Relaxed structures from a DFT study of an adlayer of N(CH3)3 on Ir(111)

They can include metastable forms and reference structures, such as a clean host or a free molecule. Learned potentials proposed many of the starting structures, and made any amorphous part.

A slab (C9H27Ir96N3), relaxed in rev-vdW-DF2 with the first 64 atoms held:
135
Lattice="10.9144 0 0 -5.4572 9.4522 0 0 0 27.5" pbc="T T F"
Ir 1.364 0.788 6
Ir 4.093 0.788 6
Ir 6.822 0.788 6
Ir 9.55 0.788 6
Ir 0 3.151 6
Ir 2.729 3.151 6
Ir 5.457 3.151 6
Ir 8.186 3.151 6
Ir -1.364 5.514 6
Ir 1.364 5.514 6
Ir 4.093 5.514 6
Ir 6.822 5.514 6
Ir -2.729 7.877 6
Ir 0 7.877 6
Ir 2.729 7.877 6
Ir 5.457 7.877 6
Ir 0 0 8.228
Ir 2.729 0 8.228
Ir 5.457 0 8.228
Ir 8.186 0 8.228
Ir -1.364 2.363 8.228
Ir 1.364 2.363 8.228
Ir 4.093 2.363 8.228
Ir 6.822 2.363 8.228
Ir -2.729 4.726 8.228
Ir 0 4.726 8.228
Ir 2.729 4.726 8.228
Ir 5.457 4.726 8.228
Ir -4.093 7.089 8.228
Ir -1.364 7.089 8.228
Ir 1.364 7.089 8.228
Ir 4.093 7.089 8.228
Ir 0 1.575 10.456
Ir 2.729 1.575 10.456
Ir 5.457 1.575 10.456
Ir 8.186 1.575 10.456
Ir -1.364 3.938 10.456
Ir 1.364 3.938 10.456
Ir 4.093 3.938 10.456
Ir 6.822 3.938 10.456
Ir -2.729 6.301 10.456
Ir 0 6.301 10.456
Ir 2.729 6.301 10.456
Ir 5.457 6.301 10.456
Ir -4.093 8.665 10.456
Ir -1.364 8.665 10.456
Ir 1.364 8.665 10.456
Ir 4.093 8.665 10.456
Ir 1.364 0.788 12.684
Ir 4.093 0.788 12.684
Ir 6.822 0.788 12.684
Ir 9.55 0.788 12.684
Ir 0 3.151 12.684
Ir 2.729 3.151 12.684
Ir 5.457 3.151 12.684
Ir 8.186 3.151 12.684
Ir -1.364 5.514 12.684
Ir 1.364 5.514 12.684
Ir 4.093 5.514 12.684
Ir 6.822 5.514 12.684
Ir -2.729 7.877 12.684
Ir 0 7.877 12.684
Ir 2.729 7.877 12.684
Ir 5.457 7.877 12.684
Ir 0.008 0 14.886
Ir 2.731 0.009 14.913
Ir 5.458 0.006 14.89
Ir 8.187 -0.001 14.89
Ir -1.364 2.364 14.889
Ir 1.379 2.355 14.92
Ir 4.082 2.353 14.933
Ir 6.822 2.378 14.927
Ir 0.008 4.723 14.891
Ir 2.737 4.723 14.907
Ir 5.472 4.71 14.927
Ir 8.181 4.717 14.915
Ir -4.087 7.081 14.885
Ir -1.358 7.085 14.888
Ir 1.372 7.087 14.895
Ir 4.094 7.082 14.901
Ir -0.013 1.567 17.066
Ir 5.467 1.561 17.076
Ir 8.208 1.553 17.073
Ir -1.324 3.927 17.061
Ir 1.375 3.947 17.082
Ir 4.097 3.935 17.085
Ir -2.712 6.317 17.062
Ir 0.012 6.292 17.074
Ir 2.737 6.304 17.107
Ir 5.464 6.31 17.074
Ir -4.097 8.636 17.058
Ir -1.34 8.637 17.066
Ir 1.374 8.666 17.068
Ir 4.101 8.66 17.07
Ir 2.722 1.542 17.231
Ir 6.86 3.942 17.226
N 2.57 1.373 19.545
N 7.044 4.027 19.544
H 0.453 1.518 19.627
H -1.755 3.849 19.612
H -2.371 5.527 19.639
H -4.364 9.302 19.612
H 6.227 5.964 19.724
H 1.288 8.75 19.689
H -2.027 8.897 19.69
H 4.597 0.784 19.762
H 7.62 2.003 19.753
H 5.865 2.297 19.778
H 3.723 3.117 19.811
H 1.967 3.382 19.771
H 5.03 4.652 19.753
H 3.676 8.78 19.857
C 1.256 0.865 20.006
C -2.546 4.506 20.009
C 3.603 0.457 20.087
C 2.758 2.713 20.138
C 6.834 2.68 20.119
C 6.027 4.949 20.099
H 0.377 7.295 20.153
N 2.462 7.148 20.363
C 1.238 7.926 20.423
H 4.542 7.378 20.53
C 3.625 7.979 20.615
H 1.535 5.377 20.976
H 1.238 0.85 21.114
H -2.523 4.493 21.117
H 3.313 5.401 21.15
H 3.545 0.445 21.193
H 2.723 2.645 21.243
H 6.86 2.735 21.225
H 6.076 4.938 21.206
C 2.398 6.002 21.248
H 1.071 8.361 21.439
H 3.595 8.445 21.63
H 2.292 6.3 22.319

A slab (C9H27Ir96N3), relaxed in rev-vdW-DF2 with the first 64 atoms held:
135
Lattice="10.9144 0 0 -5.4572 9.4522 0 0 0 27.5" pbc="T T F"
Ir 1.364 0.788 6
Ir 4.093 0.788 6
Ir 6.822 0.788 6
Ir 9.55 0.788 6
Ir 0 3.151 6
Ir 2.729 3.151 6
Ir 5.457 3.151 6
Ir 8.186 3.151 6
Ir -1.364 5.514 6
Ir 1.364 5.514 6
Ir 4.093 5.514 6
Ir 6.822 5.514 6
Ir -2.729 7.877 6
Ir 0 7.877 6
Ir 2.729 7.877 6
Ir 5.457 7.877 6
Ir 0 0 8.228
Ir 2.729 0 8.228
Ir 5.457 0 8.228
Ir 8.186 0 8.228
Ir -1.364 2.363 8.228
Ir 1.364 2.363 8.228
Ir 4.093 2.363 8.228
Ir 6.822 2.363 8.228
Ir -2.729 4.726 8.228
Ir 0 4.726 8.228
Ir 2.729 4.726 8.228
Ir 5.457 4.726 8.228
Ir -4.093 7.089 8.228
Ir -1.364 7.089 8.228
Ir 1.364 7.089 8.228
Ir 4.093 7.089 8.228
Ir 0 1.575 10.456
Ir 2.729 1.575 10.456
Ir 5.457 1.575 10.456
Ir 8.186 1.575 10.456
Ir -1.364 3.938 10.456
Ir 1.364 3.938 10.456
Ir 4.093 3.938 10.456
Ir 6.822 3.938 10.456
Ir -2.729 6.301 10.456
Ir 0 6.301 10.456
Ir 2.729 6.301 10.456
Ir 5.457 6.301 10.456
Ir -4.093 8.665 10.456
Ir -1.364 8.665 10.456
Ir 1.364 8.665 10.456
Ir 4.093 8.665 10.456
Ir 1.364 0.788 12.684
Ir 4.093 0.788 12.684
Ir 6.822 0.788 12.684
Ir 9.55 0.788 12.684
Ir 0 3.151 12.684
Ir 2.729 3.151 12.684
Ir 5.457 3.151 12.684
Ir 8.186 3.151 12.684
Ir -1.364 5.514 12.684
Ir 1.364 5.514 12.684
Ir 4.093 5.514 12.684
Ir 6.822 5.514 12.684
Ir -2.729 7.877 12.684
Ir 0 7.877 12.684
Ir 2.729 7.877 12.684
Ir 5.457 7.877 12.684
Ir 0.009 0.014 14.925
Ir 8.193 0.001 14.884
Ir 1.355 2.347 14.933
Ir -1.353 2.354 14.913
Ir 4.092 2.359 14.904
Ir 6.822 2.36 14.89
Ir -2.724 4.726 14.89
Ir 0.005 4.717 14.888
Ir 2.734 4.717 14.897
Ir 5.458 4.722 14.897
Ir -4.083 7.094 14.89
Ir -1.359 7.1 14.916
Ir 1.365 7.089 14.887
Ir 4.1 7.088 14.889
Ir -2.711 9.444 14.931
Ir -0.008 9.443 14.921
Ir 2.752 1.574 17.085
Ir 5.473 1.586 17.072
Ir 8.17 1.563 17.065
Ir 1.381 3.941 17.078
Ir 4.107 3.941 17.104
Ir 6.835 3.932 17.08
Ir -1.359 3.955 17.062
Ir -2.73 6.284 17.068
Ir 0.027 6.269 17.058
Ir 2.742 6.295 17.075
Ir 5.47 6.301 17.065
Ir -4.082 8.647 17.08
Ir 4.092 8.644 17.063
Ir 1.402 8.656 17.064
Ir -0.017 1.573 17.227
Ir -1.325 8.639 17.235
N -0.218 1.621 19.549
N -1.147 8.51 19.544
H 8.652 2.186 19.633
H -1.107 3.547 19.631
H -0.205 6.606 19.594
H 0.911 8.002 19.631
H 5.548 0.759 19.736
H 5.524 6.395 19.682
H -2.584 6.97 19.742
H 3.967 9.388 19.7
H 3.808 1.103 19.769
H 1.863 1.434 19.807
H 1.265 3.107 19.757
H 3.136 6.452 19.839
H -3.239 8.623 19.792
H 5.704 9.015 19.764
C -1.291 2.532 20.016
C -0.053 7.62 20
C 10.396 0.274 20.092
C 4.576 0.4 20.107
C 1.053 2.096 20.133
C -2.408 7.989 20.119
H 6.416 4.94 20.181
N 4.328 4.812 20.364
C 5.556 5.581 20.43
H 2.245 5.061 20.5
C 3.167 5.652 20.599
H 5.231 3.034 20.992
H -1.301 2.545 21.124
H -0.049 7.585 21.107
H 4.59 0.344 21.214
H 10.361 0.319 21.198
H 0.981 2.101 21.239
H 3.452 3.08 21.158
H -2.34 7.981 21.224
C 4.373 3.67 21.257
H 5.713 6.031 21.441
H 3.187 6.119 21.614
H 4.479 3.973 22.326

A slab (C9H27Ir96N3), relaxed in rev-vdW-DF2 with the first 64 atoms held:
135
Lattice="10.9144 0 0 -5.4572 9.4522 0 0 0 27.5" pbc="T T F"
Ir 1.364 0.788 6
Ir 4.093 0.788 6
Ir 6.822 0.788 6
Ir 9.55 0.788 6
Ir 0 3.151 6
Ir 2.729 3.151 6
Ir 5.457 3.151 6
Ir 8.186 3.151 6
Ir -1.364 5.514 6
Ir 1.364 5.514 6
Ir 4.093 5.514 6
Ir 6.822 5.514 6
Ir -2.729 7.877 6
Ir 0 7.877 6
Ir 2.729 7.877 6
Ir 5.457 7.877 6
Ir 0 0 8.228
Ir 2.729 0 8.228
Ir 5.457 0 8.228
Ir 8.186 0 8.228
Ir -1.364 2.363 8.228
Ir 1.364 2.363 8.228
Ir 4.093 2.363 8.228
Ir 6.822 2.363 8.228
Ir -2.729 4.726 8.228
Ir 0 4.726 8.228
Ir 2.729 4.726 8.228
Ir 5.457 4.726 8.228
Ir -4.093 7.089 8.228
Ir -1.364 7.089 8.228
Ir 1.364 7.089 8.228
Ir 4.093 7.089 8.228
Ir 0 1.575 10.456
Ir 2.729 1.575 10.456
Ir 5.457 1.575 10.456
Ir 8.186 1.575 10.456
Ir -1.364 3.938 10.456
Ir 1.364 3.938 10.456
Ir 4.093 3.938 10.456
Ir 6.822 3.938 10.456
Ir -2.729 6.301 10.456
Ir 0 6.301 10.456
Ir 2.729 6.301 10.456
Ir 5.457 6.301 10.456
Ir -4.093 8.665 10.456
Ir -1.364 8.665 10.456
Ir 1.364 8.665 10.456
Ir 4.093 8.665 10.456
Ir 1.364 0.788 12.684
Ir 4.093 0.788 12.684
Ir 6.822 0.788 12.684
Ir 9.55 0.788 12.684
Ir 0 3.151 12.684
Ir 2.729 3.151 12.684
Ir 5.457 3.151 12.684
Ir 8.186 3.151 12.684
Ir -1.364 5.514 12.684
Ir 1.364 5.514 12.684
Ir 4.093 5.514 12.684
Ir 6.822 5.514 12.684
Ir -2.729 7.877 12.684
Ir 0 7.877 12.684
Ir 2.729 7.877 12.684
Ir 5.457 7.877 12.684
Ir 0.009 0.015 14.927
Ir 8.193 0 14.887
Ir 1.356 2.347 14.931
Ir -1.353 2.355 14.913
Ir 4.092 2.359 14.905
Ir 6.821 2.358 14.891
Ir -2.725 4.724 14.889
Ir 0.005 4.717 14.885
Ir 2.735 4.718 14.897
Ir 5.458 4.723 14.896
Ir -4.083 7.094 14.889
Ir -1.357 7.099 14.914
Ir 1.365 7.089 14.887
Ir 4.1 7.089 14.889
Ir -2.711 9.444 14.931
Ir -0.009 9.443 14.923
Ir 2.748 1.575 17.086
Ir 5.469 1.583 17.079
Ir 8.17 1.562 17.061
Ir 1.381 3.945 17.07
Ir 4.109 3.94 17.105
Ir 6.834 3.93 17.08
Ir -1.361 3.955 17.065
Ir -2.729 6.279 17.06
Ir 0.028 6.269 17.061
Ir 2.744 6.297 17.076
Ir 5.469 6.302 17.065
Ir -4.079 8.645 17.079
Ir 4.096 8.646 17.072
Ir 1.402 8.657 17.062
Ir -0.014 1.581 17.226
Ir -1.331 8.632 17.236
N -0.196 1.664 19.546
N -1.175 8.461 19.546
H 8.603 1.486 19.614
H -1.696 3.163 19.641
H 0.298 6.934 19.611
H 0.943 8.6 19.621
H 0.623 3.6 19.721
H 5.543 6.411 19.689
H -2.039 6.536 19.692
H 3.132 0.754 19.82
H 4.889 1.018 19.768
H 1.817 2.287 19.754
H -3.203 7.877 19.765
H 4.687 9.091 19.75
H -4.473 9.388 19.781
H 3.156 6.425 19.868
C 9.394 2.143 20.011
C 0.139 7.95 20.004
C 0.014 0.317 20.119
C 4.099 0.35 20.14
C 0.821 2.586 20.099
C -2.209 7.548 20.089
H 6.465 4.963 20.154
N 4.382 4.798 20.359
C 5.598 5.586 20.423
H 2.299 5.011 20.525
C 3.211 5.617 20.618
H 5.325 3.031 20.959
H 9.371 2.13 21.119
H 3.546 3.038 21.133
H 0.16 7.936 21.111
H 4.142 0.281 21.245
H -0.016 0.371 21.225
H 0.772 2.577 21.206
C 4.456 3.646 21.236
H -2.149 7.535 21.195
H 5.76 6.023 21.439
H 3.235 6.073 21.637
H 4.56 3.937 22.308

A slab (C12H36Ir96N4), relaxed in rev-vdW-DF2 with the first 64 atoms held:
148
Lattice="10.9144 0 0 -5.4572 9.4522 0 0 0 27.5" pbc="T T F"
Ir 1.364 0.788 6
Ir 4.093 0.788 6
Ir 6.822 0.788 6
Ir 9.55 0.788 6
Ir 0 3.151 6
Ir 2.729 3.151 6
Ir 5.457 3.151 6
Ir 8.186 3.151 6
Ir -1.364 5.514 6
Ir 1.364 5.514 6
Ir 4.093 5.514 6
Ir 6.822 5.514 6
Ir -2.729 7.877 6
Ir 0 7.877 6
Ir 2.729 7.877 6
Ir 5.457 7.877 6
Ir 0 0 8.228
Ir 2.729 0 8.228
Ir 5.457 0 8.228
Ir 8.186 0 8.228
Ir -1.364 2.363 8.228
Ir 1.364 2.363 8.228
Ir 4.093 2.363 8.228
Ir 6.822 2.363 8.228
Ir -2.729 4.726 8.228
Ir 0 4.726 8.228
Ir 2.729 4.726 8.228
Ir 5.457 4.726 8.228
Ir -4.093 7.089 8.228
Ir -1.364 7.089 8.228
Ir 1.364 7.089 8.228
Ir 4.093 7.089 8.228
Ir 0 1.575 10.456
Ir 2.729 1.575 10.456
Ir 5.457 1.575 10.456
Ir 8.186 1.575 10.456
Ir -1.364 3.938 10.456
Ir 1.364 3.938 10.456
Ir 4.093 3.938 10.456
Ir 6.822 3.938 10.456
Ir -2.729 6.301 10.456
Ir 0 6.301 10.456
Ir 2.729 6.301 10.456
Ir 5.457 6.301 10.456
Ir -4.093 8.665 10.456
Ir -1.364 8.665 10.456
Ir 1.364 8.665 10.456
Ir 4.093 8.665 10.456
Ir 1.364 0.788 12.684
Ir 4.093 0.788 12.684
Ir 6.822 0.788 12.684
Ir 9.55 0.788 12.684
Ir 0 3.151 12.684
Ir 2.729 3.151 12.684
Ir 5.457 3.151 12.684
Ir 8.186 3.151 12.684
Ir -1.364 5.514 12.684
Ir 1.364 5.514 12.684
Ir 4.093 5.514 12.684
Ir 6.822 5.514 12.684
Ir -2.729 7.877 12.684
Ir 0 7.877 12.684
Ir 2.729 7.877 12.684
Ir 5.457 7.877 12.684
Ir -1.359 2.36 14.881
Ir 1.369 2.371 14.913
Ir 4.098 2.36 14.881
Ir 6.826 2.371 14.913
Ir 0.012 4.718 14.91
Ir 2.723 4.719 14.912
Ir 5.469 4.718 14.911
Ir 8.18 4.719 14.912
Ir -4.088 7.086 14.881
Ir -1.36 7.097 14.913
Ir 1.369 7.086 14.881
Ir 4.097 7.097 14.913
Ir -2.717 9.444 14.91
Ir -0.005 9.445 14.912
Ir 2.74 9.444 14.91
Ir 5.452 9.445 14.912
Ir 0 1.572 17.061
Ir 2.746 1.573 17.059
Ir 5.457 1.572 17.061
Ir 8.203 1.573 17.059
Ir -1.346 3.924 17.06
Ir 4.111 3.924 17.06
Ir -2.729 6.298 17.06
Ir 0.017 6.299 17.059
Ir 2.728 6.298 17.061
Ir 5.474 6.299 17.06
Ir -4.074 8.65 17.06
Ir 1.383 8.65 17.06
Ir 1.378 3.931 17.215
Ir 6.836 3.93 17.215
Ir -1.351 8.657 17.215
Ir 4.107 8.657 17.215
N 1.393 3.923 19.62
N 6.849 3.923 19.62
N -1.336 8.649 19.619
N 4.121 8.649 19.62
H 3.736 1.251 19.725
H 9.194 1.252 19.727
H -0.196 2.563 19.735
H 5.261 2.563 19.736
H 3.366 3.228 19.703
H 8.823 3.227 19.706
H 1.007 5.977 19.726
H 6.465 5.978 19.726
H -2.924 7.289 19.735
H 2.532 7.29 19.738
H 0.638 7.954 19.703
H 6.094 7.953 19.708
H 2.314 0.196 19.797
H 7.772 0.198 19.796
H 0.438 0.259 19.758
H 5.895 0.26 19.759
H 1.428 1.856 19.756
H 6.885 1.857 19.758
H -0.415 4.922 19.797
H 5.043 4.924 19.795
H -2.291 4.986 19.758
H 3.166 4.986 19.76
H -1.301 6.582 19.756
H 4.155 6.583 19.758
C 3.341 0.319 20.142
C 8.798 0.319 20.142
C 0.818 2.679 20.131
C 6.275 2.679 20.132
C 2.762 4.04 20.121
C 8.219 4.041 20.122
C 0.612 5.045 20.142
C 6.069 5.045 20.141
C -1.91 7.405 20.131
C 3.547 7.406 20.133
C 0.033 8.766 20.121
C 5.49 8.767 20.123
H 0.806 2.681 21.242
H 6.263 2.683 21.243
H 2.776 4.008 21.232
H 8.232 4.011 21.232
H -1.922 7.407 21.242
H 3.536 7.408 21.244
H 0.048 8.734 21.231
H 5.504 8.738 21.233
H 3.379 0.339 21.251
H 8.834 0.338 21.252
H 0.649 5.064 21.252
H 6.105 5.065 21.251

A slab (C12H36Ir96N4), relaxed in rev-vdW-DF2 with the first 64 atoms held:
148
Lattice="10.9144 0 0 -5.4572 9.4522 0 0 0 27.5" pbc="T T F"
Ir 1.364 0.788 6
Ir 4.093 0.788 6
Ir 6.822 0.788 6
Ir 9.55 0.788 6
Ir 0 3.151 6
Ir 2.729 3.151 6
Ir 5.457 3.151 6
Ir 8.186 3.151 6
Ir -1.364 5.514 6
Ir 1.364 5.514 6
Ir 4.093 5.514 6
Ir 6.822 5.514 6
Ir -2.729 7.877 6
Ir 0 7.877 6
Ir 2.729 7.877 6
Ir 5.457 7.877 6
Ir 0 0 8.228
Ir 2.729 0 8.228
Ir 5.457 0 8.228
Ir 8.186 0 8.228
Ir -1.364 2.363 8.228
Ir 1.364 2.363 8.228
Ir 4.093 2.363 8.228
Ir 6.822 2.363 8.228
Ir -2.729 4.726 8.228
Ir 0 4.726 8.228
Ir 2.729 4.726 8.228
Ir 5.457 4.726 8.228
Ir -4.093 7.089 8.228
Ir -1.364 7.089 8.228
Ir 1.364 7.089 8.228
Ir 4.093 7.089 8.228
Ir 0 1.575 10.456
Ir 2.729 1.575 10.456
Ir 5.457 1.575 10.456
Ir 8.186 1.575 10.456
Ir -1.364 3.938 10.456
Ir 1.364 3.938 10.456
Ir 4.093 3.938 10.456
Ir 6.822 3.938 10.456
Ir -2.729 6.301 10.456
Ir 0 6.301 10.456
Ir 2.729 6.301 10.456
Ir 5.457 6.301 10.456
Ir -4.093 8.665 10.456
Ir -1.364 8.665 10.456
Ir 1.364 8.665 10.456
Ir 4.093 8.665 10.456
Ir 1.364 0.788 12.684
Ir 4.093 0.788 12.684
Ir 6.822 0.788 12.684
Ir 9.55 0.788 12.684
Ir 0 3.151 12.684
Ir 2.729 3.151 12.684
Ir 5.457 3.151 12.684
Ir 8.186 3.151 12.684
Ir -1.364 5.514 12.684
Ir 1.364 5.514 12.684
Ir 4.093 5.514 12.684
Ir 6.822 5.514 12.684
Ir -2.729 7.877 12.684
Ir 0 7.877 12.684
Ir 2.729 7.877 12.684
Ir 5.457 7.877 12.684
Ir -1.359 2.363 14.908
Ir 1.37 2.358 14.881
Ir 4.098 2.377 14.916
Ir 6.827 2.359 14.883
Ir -2.71 4.715 14.913
Ir -0.003 4.716 14.911
Ir 2.743 4.72 14.909
Ir 5.459 4.722 14.908
Ir -4.086 7.097 14.911
Ir -1.359 7.086 14.88
Ir 1.367 7.096 14.911
Ir 4.1 7.086 14.88
Ir -5.444 9.442 14.909
Ir -2.735 9.445 14.91
Ir 0.007 9.447 14.906
Ir 2.719 9.44 14.916
Ir 0.024 1.561 17.059
Ir 2.741 1.578 17.059
Ir 5.472 1.581 17.06
Ir 8.18 1.565 17.061
Ir 1.39 3.924 17.058
Ir 6.851 3.92 17.06
Ir -2.708 6.283 17.058
Ir -0.002 6.29 17.058
Ir 2.744 6.303 17.058
Ir 5.464 6.307 17.06
Ir -1.357 8.65 17.058
Ir 4.1 8.654 17.058
Ir -1.338 3.913 17.212
Ir 4.117 3.946 17.213
Ir -4.078 8.655 17.214
Ir 1.36 8.655 17.212
H 0.782 3.118 19.533
H 3.752 6.16 19.547
H -0.367 7.208 19.537
H 4.771 0.163 19.643
H 2.78 0.733 19.635
H 9.77 1.642 19.63
H 5.997 5.231 19.631
H -3.425 6.674 19.616
N -4.066 8.646 19.567
N 1.155 8.637 19.643
H 6.187 1.234 19.738
H 8.136 2.334 19.745
H 6.216 3.469 19.717
N -1.214 3.725 19.666
N 4.227 4.128 19.651
H -2.132 7.883 19.748
H 4.825 9.088 19.663
H 1.087 1.248 19.778
H 1.256 6.572 19.832
H 5.217 7.359 19.754
H 8.389 0.234 19.913
H 4.244 2.064 19.916
H 0.528 4.837 19.864
H 2.393 5.076 19.875
H 2.643 2.824 19.992
H 7.907 4.739 19.969
H -1.548 5.747 20.022
H 3.08 7.92 19.963
C 5.763 0.286 20.096
C 1.815 0.492 20.087
C 9.171 2.434 20.1
C 0.176 3.833 20.104
C 5.611 4.309 20.086
C 3.44 5.272 20.109
C 0.565 7.376 20.09
C -3.147 7.629 20.071
C 5.515 8.357 20.09
C 3.689 2.927 20.282
C -1.976 4.788 20.315
C 2.468 8.768 20.269
H 5.689 0.288 21.204
H 1.892 0.46 21.195
H 9.211 2.349 21.207
H 0.263 3.646 21.196
H 5.665 4.369 21.194
H 3.567 5.426 21.202
H 0.383 7.392 21.186
H -3.199 7.572 21.179
H 5.513 8.41 21.199
H 3.769 2.995 21.388
H -1.937 4.68 21.42
H 2.373 8.787 21.376

A slab (C12H36Ir96N4), relaxed in rev-vdW-DF2 with the first 64 atoms held:
148
Lattice="10.9144 0 0 -5.4572 9.4522 0 0 0 27.5" pbc="T T F"
Ir 1.364 0.788 6
Ir 4.093 0.788 6
Ir 6.822 0.788 6
Ir 9.55 0.788 6
Ir 0 3.151 6
Ir 2.729 3.151 6
Ir 5.457 3.151 6
Ir 8.186 3.151 6
Ir -1.364 5.514 6
Ir 1.364 5.514 6
Ir 4.093 5.514 6
Ir 6.822 5.514 6
Ir -2.729 7.877 6
Ir 0 7.877 6
Ir 2.729 7.877 6
Ir 5.457 7.877 6
Ir 0 0 8.228
Ir 2.729 0 8.228
Ir 5.457 0 8.228
Ir 8.186 0 8.228
Ir -1.364 2.363 8.228
Ir 1.364 2.363 8.228
Ir 4.093 2.363 8.228
Ir 6.822 2.363 8.228
Ir -2.729 4.726 8.228
Ir 0 4.726 8.228
Ir 2.729 4.726 8.228
Ir 5.457 4.726 8.228
Ir -4.093 7.089 8.228
Ir -1.364 7.089 8.228
Ir 1.364 7.089 8.228
Ir 4.093 7.089 8.228
Ir 0 1.575 10.456
Ir 2.729 1.575 10.456
Ir 5.457 1.575 10.456
Ir 8.186 1.575 10.456
Ir -1.364 3.938 10.456
Ir 1.364 3.938 10.456
Ir 4.093 3.938 10.456
Ir 6.822 3.938 10.456
Ir -2.729 6.301 10.456
Ir 0 6.301 10.456
Ir 2.729 6.301 10.456
Ir 5.457 6.301 10.456
Ir -4.093 8.665 10.456
Ir -1.364 8.665 10.456
Ir 1.364 8.665 10.456
Ir 4.093 8.665 10.456
Ir 1.364 0.788 12.684
Ir 4.093 0.788 12.684
Ir 6.822 0.788 12.684
Ir 9.55 0.788 12.684
Ir 0 3.151 12.684
Ir 2.729 3.151 12.684
Ir 5.457 3.151 12.684
Ir 8.186 3.151 12.684
Ir -1.364 5.514 12.684
Ir 1.364 5.514 12.684
Ir 4.093 5.514 12.684
Ir 6.822 5.514 12.684
Ir -2.729 7.877 12.684
Ir 0 7.877 12.684
Ir 2.729 7.877 12.684
Ir 5.457 7.877 12.684
Ir -1.359 2.359 14.881
Ir 1.367 2.363 14.905
Ir 4.099 2.36 14.881
Ir 6.829 2.378 14.916
Ir -2.727 4.723 14.906
Ir 0.013 4.717 14.913
Ir 2.719 4.712 14.914
Ir 5.471 4.719 14.91
Ir -4.087 7.086 14.881
Ir -1.356 7.104 14.916
Ir 1.37 7.085 14.881
Ir 4.095 7.089 14.905
Ir -2.715 9.445 14.91
Ir 0.001 9.449 14.906
Ir 2.742 9.443 14.913
Ir 5.447 9.438 14.914
Ir -0.005 1.554 17.055
Ir 2.749 1.569 17.061
Ir 5.466 1.592 17.055
Ir 8.202 1.569 17.061
Ir -1.349 3.923 17.064
Ir 4.105 3.926 17.059
Ir -2.72 6.318 17.055
Ir 0.017 6.295 17.061
Ir 2.723 6.28 17.055
Ir 5.477 6.295 17.061
Ir 1.38 8.649 17.064
Ir -4.081 8.652 17.059
Ir 1.367 3.909 17.215
Ir 6.846 3.95 17.214
Ir 4.095 8.635 17.215
Ir -1.339 8.676 17.214
H 0.779 1.667 19.55
H 3.507 6.393 19.55
H 4.719 1.446 19.559
N 1.276 3.705 19.632
N 6.951 4.134 19.623
H -3.467 6.172 19.56
N 4.004 8.431 19.632
N -1.235 8.86 19.622
H 6.086 0.318 19.673
H 7.922 0.365 19.746
H 2.44 0.493 19.726
H 3.058 2.618 19.72
H 8.491 2.746 19.717
H -0.587 2.793 19.692
H -2.1 5.045 19.673
H -0.264 5.091 19.746
H 5.169 5.219 19.727
H 5.787 7.344 19.72
H 0.305 7.472 19.716
H 2.141 7.52 19.692
H 6.866 2.076 19.929
H 5.013 3.457 19.904
H 3.216 4.379 19.901
H -1.32 6.802 19.928
H -3.173 8.184 19.903
H -4.97 9.105 19.901
C 5.073 0.522 20.036
H 9.547 1.034 19.958
C 0.429 2.586 20.041
C 7.802 5.248 20.036
H 1.36 5.76 19.958
C 3.158 7.312 20.041
C 8.897 0.197 20.207
C 7.517 2.91 20.185
C 2.616 3.512 20.177
C 5.615 4.324 20.178
C 0.711 4.923 20.207
C -0.669 7.636 20.184
C 5.344 8.238 20.177
C -2.571 9.051 20.177
H 5.069 0.624 21.142
H 0.444 2.472 21.146
H 7.798 5.35 21.143
H 3.172 7.198 21.146
H 8.799 0.102 21.31
H 7.62 2.994 21.288
H 2.578 3.406 21.282
H 5.661 4.426 21.284
H 0.613 4.828 21.31
H -0.566 7.72 21.287
H 5.306 8.131 21.282
H -2.525 9.152 21.283
